Relaxed surfaces of HfPd6Ga (P4/mmm)

Miller indices refer to the conventional cell with roughly a = 5.6 Å, c = 3.9 Å. A slab's termination, or an adsorbate's site, needn't be the most stable one. Unless it was free, the lattice is the bulk crystal's, which may come from another functional.

A (100) slab (3 Ga, 3 Hf and 18 Pd atoms), relaxed in r2SCAN with the first 8 atoms held:
24
Lattice="3.9115 0 0 0 5.588 0 0 0 30.3757" pbc="T T F"
Pd 0 0 13.088
Ga 0 2.794 13.088
Pd 1.956 1.406 14.476
Pd 1.956 4.182 14.476
Hf 0 0 15.882
Pd 0 2.794 15.882
Pd 1.956 1.406 17.288
Pd 1.956 4.182 17.288
Pd 0 0 7.555
Ga 0 2.794 7.817
Pd 1.956 1.418 8.832
Pd 1.956 4.17 8.832
Hf 0 0 10.264
Pd 0 2.794 10.356
Pd 1.956 1.397 11.69
Pd 1.956 4.191 11.69
Ga 0 2.794 18.645
Pd 0 0 18.669
Pd 1.956 1.399 20.043
Pd 1.956 4.189 20.043
Pd 0 2.794 21.38
Hf 0 0 21.468
Pd 1.956 1.377 22.783
Pd 1.956 4.211 22.783

A (100) slab (6 Ga, 6 Hf and 36 Pd atoms), relaxed in r2SCAN:
48
Lattice="5.588 0 0 0 7.8231 0 0 0 31.764" pbc="T T F"
Pd 0 0 7.57
Ga 2.794 0 7.887
Pd 1.398 1.97 8.909
Pd 4.19 1.97 8.909
Pd 1.398 5.853 8.909
Pd 4.19 5.853 8.909
Hf 0 0 10.246
Hf 0 3.912 10.308
Pd 2.794 3.912 10.301
Pd 2.794 0 10.429
Pd 1.401 1.983 11.709
Pd 4.187 1.983 11.709
Pd 1.401 5.84 11.709
Pd 4.187 5.84 11.709
Pd 0 0 13.067
Ga 2.794 0 13.144
Pd 0 3.912 13.097
Ga 2.794 3.912 13.116
Pd 1.402 1.947 14.477
Pd 4.186 1.947 14.477
Pd 1.402 5.876 14.477
Pd 4.186 5.876 14.477
Hf 0 0 15.876
Pd 2.794 0 15.902
Hf 0 3.912 15.888
Pd 2.794 3.912 15.862
Pd 1.402 1.965 17.287
Pd 4.186 1.965 17.287
Pd 1.402 5.858 17.287
Pd 4.186 5.858 17.287
Ga 2.794 0 18.648
Ga 2.794 3.912 18.62
Pd 0 0 18.667
Pd 0 3.912 18.697
Pd 1.401 1.928 20.055
Pd 4.187 1.928 20.055
Pd 1.401 5.895 20.055
Pd 4.187 5.895 20.055
Pd 2.794 3.912 21.335
Hf 0 0 21.456
Pd 2.794 0 21.463
Hf 0 3.912 21.518
Pd 1.398 1.942 22.855
Pd 4.19 1.942 22.855
Pd 1.398 5.882 22.855
Pd 4.19 5.882 22.855
Ga 2.794 3.912 23.877
Pd 0 3.912 24.194

A (201) slab (5 Ga, 5 Hf and 30 Pd atoms), relaxed in r2SCAN:
40
Lattice="5.588 0 0 0 9.6139 0 0 0 24.1084" pbc="T T F"
Pd 0 1.546 7.514
Pd 1.416 3.96 7.546
Pd 4.172 3.96 7.546
Pd 1.395 8.747 7.514
Pd 4.193 8.747 7.514
Hf 0 6.33 7.624
Pd 2.794 6.325 7.555
Ga 2.794 1.46 7.715
Ga 2.794 4.714 9.717
Hf 0 9.559 9.731
Pd 1.4 2.333 9.789
Pd 4.188 2.333 9.789
Pd 0 4.735 9.778
Pd 1.396 7.135 9.787
Pd 4.192 7.135 9.787
Pd 2.794 9.516 9.834
Pd 1.403 5.522 12.029
Pd 4.185 5.522 12.029
Pd 1.403 0.713 12.08
Pd 4.185 0.713 12.08
Hf 0 3.118 12.054
Pd 2.794 3.118 12.054
Pd 0 7.925 12.054
Ga 2.794 7.925 12.054
Pd 0 1.5 14.331
Pd 1.4 3.903 14.319
Pd 4.188 3.903 14.319
Pd 2.794 6.334 14.274
Pd 1.396 8.715 14.321
Pd 4.192 8.715 14.321
Ga 2.794 1.521 14.392
Hf 0 6.29 14.378
Ga 2.794 4.776 16.393
Hf 0 9.519 16.485
Pd 1.416 2.276 16.562
Pd 4.172 2.276 16.562
Pd 0 4.689 16.595
Pd 1.395 7.102 16.594
Pd 4.193 7.102 16.594
Pd 2.794 9.525 16.553

A (101) slab (8 Ga, 8 Hf and 48 Pd atoms), relaxed in r2SCAN:
64
Lattice="5.588 0 0 0 13.642 0 0 0 27.8179" pbc="T T F"
Pd 0 11.234 7.622
Ga 2.794 11.441 7.763
Pd 1.405 13.592 8.328
Pd 4.183 13.592 8.328
Pd 1.408 6.916 8.476
Pd 4.18 6.916 8.476
Pd 2.794 9.227 8.898
Pd 2.794 2.131 9.184
Hf 0 2.228 9.227
Hf 0 9.079 9.156
Pd 1.376 4.459 9.796
Pd 4.212 4.459 9.796
Pd 1.394 11.363 9.987
Pd 4.194 11.363 9.987
Pd 0 0.008 10.692
Ga 2.794 6.746 10.679
Ga 2.794 13.6 10.664
Pd 0 6.696 10.765
Pd 1.416 8.991 11.445
Pd 4.172 8.991 11.445
Pd 1.405 2.264 11.562
Pd 4.183 2.264 11.562
Pd 2.794 4.609 12.2
Hf 0 4.501 12.278
Pd 2.794 11.229 12.357
Hf 0 11.293 12.361
Pd 1.41 13.556 13.057
Pd 4.178 13.556 13.057
Pd 1.417 6.8 13.167
Pd 4.171 6.8 13.167
Ga 2.794 2.17 13.923
Ga 2.794 9.045 13.895
Pd 0 9.052 13.866
Pd 0 2.163 13.952
Pd 1.417 4.415 14.651
Pd 4.171 4.415 14.651
Pd 1.41 11.301 14.761
Pd 4.178 11.301 14.761
Hf 0 6.714 15.54
Hf 0 13.564 15.457
Pd 2.794 13.629 15.46
Pd 2.794 6.606 15.618
Pd 1.405 8.952 16.256
Pd 4.183 8.952 16.256
Pd 1.416 2.225 16.373
Pd 4.172 2.225 16.373
Pd 0 4.52 17.053
Ga 2.794 4.469 17.139
Pd 0 11.208 17.126
Ga 2.794 11.257 17.154
Pd 1.394 13.495 17.831
Pd 4.194 13.495 17.831
Pd 1.376 6.757 18.022
Pd 4.212 6.757 18.022
Hf 0 8.988 18.591
Pd 2.794 9.085 18.634
Hf 0 2.137 18.662
Pd 2.794 1.989 18.92
Pd 1.408 4.3 19.342
Pd 4.18 4.3 19.342
Pd 1.405 11.265 19.49
Pd 4.183 11.265 19.49
Ga 2.794 13.417 20.054
Pd 0 13.624 20.196

A (110) slab (3 Ga, 3 Hf and 18 Pd atoms), relaxed in r2SCAN with the first 8 atoms held:
24
Lattice="3.9115 0 0 0 7.9026 0 0 0 24.8906" pbc="T T F"
Pd 1.956 0 11.476
Pd 0 1.976 11.464
Pd 1.956 3.951 11.451
Pd 0 5.927 11.464
Ga 0 0 13.439
Pd 1.956 1.963 13.439
Hf 0 3.951 13.439
Pd 1.956 5.939 13.439
Pd 1.956 0 7.496
Pd 0 2.033 7.585
Pd 0 5.87 7.585
Pd 1.956 3.951 7.702
Hf 0 0 9.393
Pd 1.956 1.948 9.509
Ga 0 3.951 9.451
Pd 1.956 5.954 9.509
Pd 0 1.947 15.447
Pd 1.956 3.951 15.432
Pd 0 5.956 15.447
Pd 1.956 0 15.493
Ga 0 3.951 17.136
Hf 0 0 17.33
Pd 1.956 1.976 17.428
Pd 1.956 5.926 17.428
